Relaxed structures: Fm-3m LiF(100) on Pa-3 SrN2O6(100)

8 cells of LiF(100) on 1 of SrN2O6(100), with [010] along [010]; the film is strained by −3.1% and −3.1% in the plane and +2.5% along its normal. The learned potential PET-MAD placed the film on the substrate, for up to three pairs of terminations. DFT then relaxed up to 6 Å on each side of the interface, with the rest of the substrate held and the rest of the film rigid, and the same atoms of each slab alone.

The interface (72 F, 72 Li, 20 N, 60 O and 10 Sr atoms), relaxed in r2SCAN+rVV10:
234
Lattice="7.684 0 0 0 7.684 0 0 0 50.4" pbc="T T F"
O 5.632 3.276 6.631
O 5.904 7.111 6.629
O 7.386 2.014 6.864
O 4.137 5.858 6.872
N 6.281 2.42 7.242
N 5.249 6.258 7.244
O 5.785 1.939 8.324
O 5.745 5.778 8.327
O 2.247 1.552 8.543
O 1.594 5.395 8.547
Sr 7.615 0.006 8.567
Sr 3.914 3.849 8.569
N 2.687 1.147 9.645
N 1.154 4.989 9.649
O 2.175 0.143 10.191
O 3.623 1.745 10.21
O 1.659 3.982 10.192
O 0.217 5.588 10.215
O 5.991 0.169 10.677
O 7.496 1.721 10.725
O 5.527 4.004 10.684
O 4.031 5.565 10.724
N 6.476 1.188 11.212
N 5.048 5.03 11.213
O 5.94 1.676 12.23
O 5.586 5.518 12.23
Sr 3.842 0 12.399
Sr 0 3.842 12.399
O 2.098 2.166 12.567
O 1.744 6.008 12.567
N 2.646 2.646 13.594
N 1.195 6.488 13.594
O 3.674 2.098 14.075
O 2.166 3.674 14.143
O 0.168 5.94 14.075
O 1.676 7.516 14.143
O 6.008 3.674 14.497
O 5.518 7.516 14.497
O 7.516 2.098 14.565
O 4.011 5.94 14.565
N 6.488 2.646 15.045
N 5.037 6.488 15.045
O 5.94 2.166 16.073
O 5.586 6.008 16.073
Sr 0 0 16.241
Sr 3.842 3.842 16.241
O 2.098 1.676 16.409
O 1.744 5.518 16.409
N 2.646 1.195 17.436
N 1.195 5.037 17.436
O 3.674 1.744 17.917
O 0.168 5.586 17.917
O 2.166 0.168 17.985
O 1.676 4.011 17.985
O 6.008 0.168 18.339
O 5.518 4.011 18.339
O 7.516 1.744 18.407
O 4.011 5.586 18.407
N 6.488 1.195 18.887
N 5.037 5.037 18.887
O 5.94 1.676 19.915
O 5.586 5.518 19.915
Sr 3.842 0 20.083
Sr 0 3.842 20.083
O 1.747 5.982 20.24
O 2.13 2.202 20.289
N 1.172 6.504 21.218
N 2.685 2.689 21.303
O 3.735 2.169 21.742
O 0.114 6.001 21.669
O 1.643 7.537 21.747
O 2.183 3.684 21.864
O 7.455 2.14 22.231
O 3.99 5.942 22.271
O 5.4 7.583 22.297
O 6.083 3.816 22.387
N 6.58 2.772 22.863
N 4.878 6.586 22.857
Sr 7.628 7.679 23.806
O 1.996 1.663 23.86
O 1.766 5.577 23.928
O 6.187 2.344 23.979
O 5.272 6.238 23.998
Sr 3.841 3.847 24.059
N 2.592 1.089 24.804
N 1.085 4.983 24.801
O 3.716 1.503 25.16
O 0.006 5.486 25.187
O 1.505 3.906 25.257
O 2.039 0.125 25.369
F 3.935 3.921 26.683
F 7.654 0.024 27.309
Li 3.86 1.87 27.264
Li 1.856 3.84 27.331
F 5.752 1.934 27.414
F 1.942 1.959 27.45
Li 5.771 3.857 27.423
F 1.929 5.739 27.438
Li 7.657 5.748 27.385
Li 3.844 5.781 27.432
F 5.747 5.774 27.445
Li 1.938 7.676 27.418
Li 5.747 0.005 27.529
Li 7.68 1.939 27.522
F 7.644 3.83 27.541
F 3.861 7.664 27.532
Li 1.934 1.934 29.432
Li 1.91 5.761 29.43
F 1.906 0.005 29.472
Li 3.829 0.013 29.459
F 5.768 0.009 29.494
Li 5.743 1.935 29.454
F 7.676 1.915 29.487
F 3.841 1.96 29.47
F 1.947 3.848 29.466
F 5.713 3.848 29.463
Li 7.68 3.856 29.463
F 3.835 5.728 29.464
Li 5.758 5.765 29.455
F 7.675 5.779 29.482
Li 0.002 7.683 29.494
Li 3.826 3.84 29.658
Li 1.911 0.008 31.504
F 3.834 0.006 31.506
Li 5.758 0.009 31.509
F 7.677 0.007 31.521
F 1.917 1.931 31.515
Li 3.833 1.915 31.526
F 5.753 1.933 31.517
Li 7.679 1.926 31.505
Li 1.899 3.85 31.524
F 3.834 3.849 31.547
F 7.674 3.85 31.506
Li 5.766 3.85 31.53
F 1.916 5.768 31.515
Li 3.832 5.783 31.525
F 5.752 5.767 31.515
Li 7.678 5.774 31.506
F 1.912 0.009 33.551
Li 3.833 0.009 33.551
F 5.754 0.009 33.551
Li 7.675 0.009 33.551
Li 1.912 1.93 33.551
F 3.833 1.93 33.551
Li 5.754 1.93 33.551
F 7.675 1.93 33.551
F 1.912 3.851 33.551
Li 3.833 3.851 33.551
F 5.754 3.851 33.551
Li 7.675 3.851 33.551
Li 1.912 5.772 33.551
F 3.833 5.772 33.551
Li 5.754 5.772 33.551
F 7.675 5.772 33.551
Li 1.912 0.009 35.583
F 3.833 0.009 35.583
Li 5.754 0.009 35.583
F 7.675 0.009 35.583
F 1.912 1.93 35.583
Li 3.833 1.93 35.583
F 5.754 1.93 35.583
Li 7.675 1.93 35.583
Li 1.912 3.851 35.583
F 3.833 3.851 35.583
Li 5.754 3.851 35.583
F 7.675 3.851 35.583
F 1.912 5.772 35.583
Li 3.833 5.772 35.583
F 5.754 5.772 35.583
Li 7.675 5.772 35.583
F 1.912 0.009 37.615
Li 3.833 0.009 37.615
F 5.754 0.009 37.615
Li 7.675 0.009 37.615
Li 1.912 1.93 37.615
F 3.833 1.93 37.615
Li 5.754 1.93 37.615
F 7.675 1.93 37.615
F 1.912 3.851 37.615
Li 3.833 3.851 37.615
F 5.754 3.851 37.615
Li 7.675 3.851 37.615
Li 1.912 5.772 37.615
F 3.833 5.772 37.615
Li 5.754 5.772 37.615
F 7.675 5.772 37.615
Li 1.912 0.009 39.648
F 3.833 0.009 39.648
Li 5.754 0.009 39.648
F 7.675 0.009 39.648
F 1.912 1.93 39.648
Li 3.833 1.93 39.648
F 5.754 1.93 39.648
Li 7.675 1.93 39.648
Li 1.912 3.851 39.648
F 3.833 3.851 39.648
Li 5.754 3.851 39.648
F 7.675 3.851 39.648
F 1.912 5.772 39.648
Li 3.833 5.772 39.648
F 5.754 5.772 39.648
Li 7.675 5.772 39.648
F 1.915 0.009 41.688
Li 3.837 0.009 41.693
F 5.757 0.009 41.688
Li 7.679 0.009 41.693
Li 1.916 1.93 41.693
F 3.836 1.93 41.688
Li 5.758 1.93 41.693
F 7.678 1.93 41.688
F 1.915 3.851 41.688
Li 3.837 3.851 41.693
F 5.757 3.851 41.688
Li 7.679 3.851 41.693
Li 1.916 5.772 41.693
F 3.836 5.772 41.688
Li 5.758 5.772 41.693
F 7.678 5.772 41.688
Li 1.916 0.007 43.675
Li 5.758 0.007 43.675
Li 3.837 1.928 43.675
Li 7.679 1.928 43.675
Li 1.916 3.849 43.675
Li 5.758 3.849 43.675
Li 3.837 5.77 43.675
Li 7.679 5.77 43.675
F 3.836 0.009 43.757
F 7.678 0.009 43.757
F 1.915 1.93 43.757
F 5.758 1.93 43.757
F 3.836 3.851 43.757
F 7.678 3.851 43.757
F 1.915 5.772 43.757
F 5.758 5.772 43.757

The strained slab of Fm-3m LiF(100) alone (72 F and 72 Li atoms), relaxed in r2SCAN+rVV10:
144
Lattice="7.684 0 0 0 7.684 0 0 0 30.24" pbc="T T F"
Li 1.908 0.023 7.023
F 3.829 0.023 6.965
Li 5.75 0.023 7.023
F 7.671 0.023 6.965
F 1.908 1.944 6.964
Li 3.828 1.944 7.024
F 5.75 1.944 6.965
Li 7.672 1.944 7.023
Li 1.908 3.865 7.023
F 3.829 3.865 6.964
Li 5.75 3.865 7.023
F 7.671 3.865 6.965
F 1.908 5.786 6.964
Li 3.829 5.786 7.023
F 5.75 5.786 6.964
Li 7.671 5.786 7.024
F 1.907 0.023 9.019
Li 3.828 0.023 9.007
F 5.749 0.023 9.019
Li 7.67 0.023 9.007
Li 1.907 1.944 9.011
F 3.828 1.944 9.019
Li 5.749 1.944 9.007
F 7.67 1.944 9.019
F 1.907 3.866 9.019
Li 3.827 3.865 9.007
F 5.749 3.865 9.019
Li 7.67 3.865 9.007
Li 1.907 5.786 9.008
F 3.828 5.786 9.019
Li 5.749 5.786 9.008
F 7.67 5.786 9.019
Li 1.906 0.024 11.055
F 3.827 0.024 11.054
Li 5.747 0.023 11.055
F 7.669 0.024 11.054
F 1.906 1.945 11.054
Li 3.827 1.944 11.053
F 5.748 1.945 11.054
Li 7.667 1.944 11.052
Li 1.906 3.867 11.058
F 3.827 3.866 11.054
Li 5.748 3.866 11.054
F 7.669 3.866 11.054
F 1.906 5.787 11.054
Li 3.827 5.786 11.054
F 5.748 5.787 11.054
Li 7.668 5.786 11.054
F 1.905 0.024 13.088
Li 3.826 0.024 13.088
F 5.747 0.024 13.088
Li 7.668 0.024 13.088
Li 1.905 1.945 13.088
F 3.826 1.945 13.088
Li 5.747 1.945 13.088
F 7.668 1.945 13.088
F 1.905 3.866 13.088
Li 3.826 3.866 13.088
F 5.747 3.866 13.088
Li 7.668 3.866 13.088
Li 1.905 5.787 13.088
F 3.826 5.787 13.088
Li 5.747 5.787 13.088
F 7.668 5.787 13.088
Li 1.905 0.024 15.12
F 3.826 0.024 15.12
Li 5.747 0.024 15.12
F 7.668 0.024 15.12
F 1.905 1.945 15.12
Li 3.826 1.945 15.12
F 5.747 1.945 15.12
Li 7.668 1.945 15.12
Li 1.905 3.866 15.12
F 3.826 3.866 15.12
Li 5.747 3.866 15.12
F 7.668 3.866 15.12
F 1.905 5.787 15.12
Li 3.826 5.787 15.12
F 5.747 5.787 15.12
Li 7.668 5.787 15.12
F 1.905 0.024 17.152
Li 3.826 0.024 17.152
F 5.747 0.024 17.152
Li 7.668 0.024 17.152
Li 1.905 1.945 17.152
F 3.826 1.945 17.152
Li 5.747 1.945 17.152
F 7.668 1.945 17.152
F 1.905 3.866 17.152
Li 3.826 3.866 17.152
F 5.747 3.866 17.152
Li 7.668 3.866 17.152
Li 1.905 5.787 17.152
F 3.826 5.787 17.152
Li 5.747 5.787 17.152
F 7.668 5.787 17.152
Li 1.905 0.024 19.185
F 3.826 0.024 19.185
Li 5.747 0.024 19.185
F 7.668 0.024 19.185
F 1.905 1.945 19.185
Li 3.826 1.945 19.185
F 5.747 1.945 19.185
Li 7.668 1.945 19.185
Li 1.905 3.866 19.185
F 3.826 3.866 19.185
Li 5.747 3.866 19.185
F 7.668 3.866 19.185
F 1.905 5.787 19.185
Li 3.826 5.787 19.185
F 5.747 5.787 19.185
Li 7.668 5.787 19.185
F 1.907 0.024 21.225
Li 3.829 0.024 21.23
F 5.749 0.024 21.225
Li 7.671 0.024 21.23
Li 1.908 1.945 21.23
F 3.828 1.945 21.225
Li 5.75 1.945 21.23
F 7.67 1.945 21.225
F 1.907 3.866 21.225
Li 3.829 3.866 21.23
F 5.749 3.866 21.225
Li 7.671 3.866 21.23
Li 1.908 5.787 21.23
F 3.828 5.787 21.225
Li 5.75 5.787 21.23
F 7.67 5.787 21.225
Li 1.908 0.022 23.212
Li 5.75 0.022 23.212
Li 3.829 1.943 23.212
Li 7.671 1.943 23.212
Li 1.908 3.864 23.212
Li 5.75 3.864 23.212
Li 3.829 5.785 23.212
Li 7.671 5.785 23.212
F 3.829 0.024 23.294
F 7.671 0.024 23.294
F 1.908 1.945 23.294
F 5.75 1.945 23.294
F 3.829 3.866 23.294
F 7.671 3.866 23.294
F 1.908 5.788 23.294
F 5.75 5.788 23.294
